Relaxed structures: P63/mmc C(0001) on R-3 MgPdF6(21-3-2)

12 cells of C(0001) on 1 of MgPdF6(21-3-2), with [11-20] along [2-201]; the film is strained by −1.1% and −4.0% in the plane and −0.4% along its normal. The learned potential PET-MAD placed the film on the substrate, for up to three pairs of terminations. DFT then relaxed up to 6 Å on each side of the interface, with the rest of the substrate held and the rest of the film rigid, and the same atoms of each slab alone.

The interface (C96F72Mg12Pd12), relaxed in r2SCAN+rVV10:
192
Lattice="7.1966 0 0 2.6454 8.2706 0 0 0 46.08" pbc="T T F"
F 7.378 1.141 6.714
F 7.102 3.781 6.81
F 2.265 2.685 7.475
Pd 7.606 2.462 8.007
F 3.604 0.329 8.267
Mg 3.844 2.186 8.431
F 6.572 5.988 8.424
F 5.742 2.277 8.521
F 8.674 7.591 8.938
F 1.011 1.056 9.261
F 7.861 3.783 9.431
Pd 6.885 7.379 9.619
Mg 3.215 7.534 9.813
F 2.983 5.578 9.963
F 3.218 2.883 10.054
F 5.091 7.214 10.273
F 5.356 4.418 10.518
F 4.504 0.627 10.861
F 7.536 6.176 10.943
Mg 7.207 4.249 11.225
Pd 3.6 4.303 11.279
F 6.837 2.338 11.569
F 2.567 7.918 11.574
F 1.838 4.128 12.001
F 2.071 1.231 12.075
F 4.243 2.993 12.512
F 3.957 5.709 12.51
Mg 3.925 1.037 12.758
Pd 7.508 1.049 12.818
F 6.546 4.705 13.071
F 6.219 7.405 13.132
F 5.746 0.843 13.513
F 8.647 6.293 13.648
F 3.623 8.002 14.029
F 7.847 2.432 14.089
Mg 3.281 6.087 14.354
Pd 6.879 6.087 14.354
F 3.265 1.472 14.62
F 2.938 4.172 14.68
F 5.111 5.881 15.061
F 5.366 3.061 15.196
F 7.54 4.77 15.577
F 7.212 7.47 15.637
Pd 3.598 2.855 15.903
Mg 7.197 2.855 15.903
F 6.854 0.94 16.228
F 2.63 6.51 16.168
F 1.83 2.649 16.609
F 4.731 8.099 16.745
F 4.259 1.537 17.126
F 3.931 4.237 17.186
Pd 2.963 7.893 17.451
Mg 6.561 7.893 17.451
F 6.546 3.278 17.716
F 6.219 5.978 17.776
F 8.392 7.687 18.157
F 8.647 4.866 18.293
F 0.651 1.004 18.734
F 3.623 6.575 18.674
Mg 3.281 4.66 18.999
Pd 6.879 4.66 18.999
F 3.265 0.045 19.264
F 2.938 2.745 19.324
F 5.111 4.454 19.705
F 5.367 1.633 19.841
F 7.54 3.342 20.222
F 7.204 6.031 20.288
Pd 3.597 1.435 20.535
Mg 7.183 1.442 20.595
F 2.554 5.021 20.804
F 9.48 7.794 20.815
F 1.819 1.282 21.273
F 4.718 6.596 21.276
F 4.268 0.144 21.776
F 4.004 2.83 21.784
Pd 2.954 6.439 22.01
Mg 6.524 6.495 22.115
F 6.228 4.584 22.458
F 6.747 1.829 22.803
F 8.396 6.375 22.799
F 3.408 7.823 23.218
F 3.611 5.168 23.302
F 1.432 3.752 23.422
Mg 3.286 3.256 23.509
F 2.745 1.448 23.886
Pd 6.78 3.489 23.944
F 5.836 6.982 23.869
Mg 7.128 0.601 24.531
F 4.936 3.183 24.498
F 5.254 0.275 24.773
F 6.894 4.925 25.112
Pd 3.342 0.122 25.193
F 7.325 2.303 25.388
F 4.098 8.223 25.667
F 3.47 1.536 26.426
F 6.462 7.137 26.495
C 6.406 0.669 28.947
C 1.663 2.043 28.903
C 6.461 2.046 28.906
C 2.873 2.735 28.915
C 5.272 2.736 28.923
C 7.674 2.735 28.868
C 2.92 4.113 28.878
C 5.323 4.115 28.906
C 7.72 4.113 28.859
C 1.734 4.807 28.869
C 4.133 4.804 28.908
C 6.535 4.806 28.906
C 4.186 6.183 28.949
C 8.978 6.185 28.917
C 2.996 6.871 28.939
C 3.045 8.25 28.948
C 1.613 0.666 28.957
C 4.008 0.668 29.023
C 4.061 2.046 28.971
C 6.585 6.181 28.979
C 5.398 6.87 29.007
C 7.794 6.875 28.974
C 5.444 8.247 29.02
C 7.839 8.252 29.003
C 0.395 0.214 32.294
C 2.793 0.214 32.308
C 5.192 0.213 32.302
C 2.841 1.593 32.293
C 5.24 1.592 32.29
C 7.64 1.594 32.279
C 1.655 2.283 32.272
C 4.054 2.281 32.282
C 6.453 2.281 32.271
C 1.706 3.661 32.255
C 4.104 3.66 32.266
C 6.503 3.66 32.259
C 2.918 4.349 32.259
C 5.316 4.348 32.265
C 7.716 4.348 32.253
C 2.966 5.728 32.272
C 5.364 5.727 32.281
C 7.763 5.727 32.271
C 4.178 6.416 32.288
C 6.577 6.417 32.289
C 8.976 6.417 32.278
C 4.227 7.795 32.301
C 6.625 7.796 32.308
C 9.024 7.796 32.294
C 0.402 0.196 35.564
C 2.801 0.196 35.564
C 5.2 0.196 35.564
C 1.614 0.884 35.564
C 4.013 0.884 35.564
C 6.412 0.884 35.564
C 1.663 2.263 35.564
C 4.062 2.263 35.564
C 6.461 2.263 35.564
C 2.875 2.952 35.564
C 5.274 2.952 35.564
C 7.673 2.952 35.564
C 2.924 4.331 35.564
C 5.323 4.331 35.564
C 7.722 4.331 35.564
C 1.737 5.02 35.564
C 4.136 5.02 35.564
C 6.535 5.02 35.564
C 4.185 6.399 35.564
C 6.584 6.399 35.564
C 8.983 6.399 35.564
C 2.998 7.087 35.564
C 5.397 7.087 35.564
C 7.796 7.087 35.564
C 0.416 0.19 39.118
C 2.815 0.19 39.118
C 5.214 0.19 39.118
C 2.864 1.569 39.118
C 5.263 1.569 39.118
C 7.662 1.569 39.118
C 1.677 2.257 39.118
C 4.076 2.257 39.118
C 6.475 2.257 39.118
C 1.726 3.637 39.118
C 4.125 3.637 39.118
C 6.524 3.637 39.118
C 2.938 4.325 39.118
C 5.337 4.325 39.118
C 7.736 4.325 39.118
C 2.988 5.705 39.118
C 5.386 5.705 39.118
C 7.785 5.705 39.118
C 4.199 6.393 39.118
C 6.598 6.393 39.118
C 8.997 6.393 39.118
C 4.249 7.772 39.118
C 6.647 7.772 39.118
C 9.046 7.772 39.118
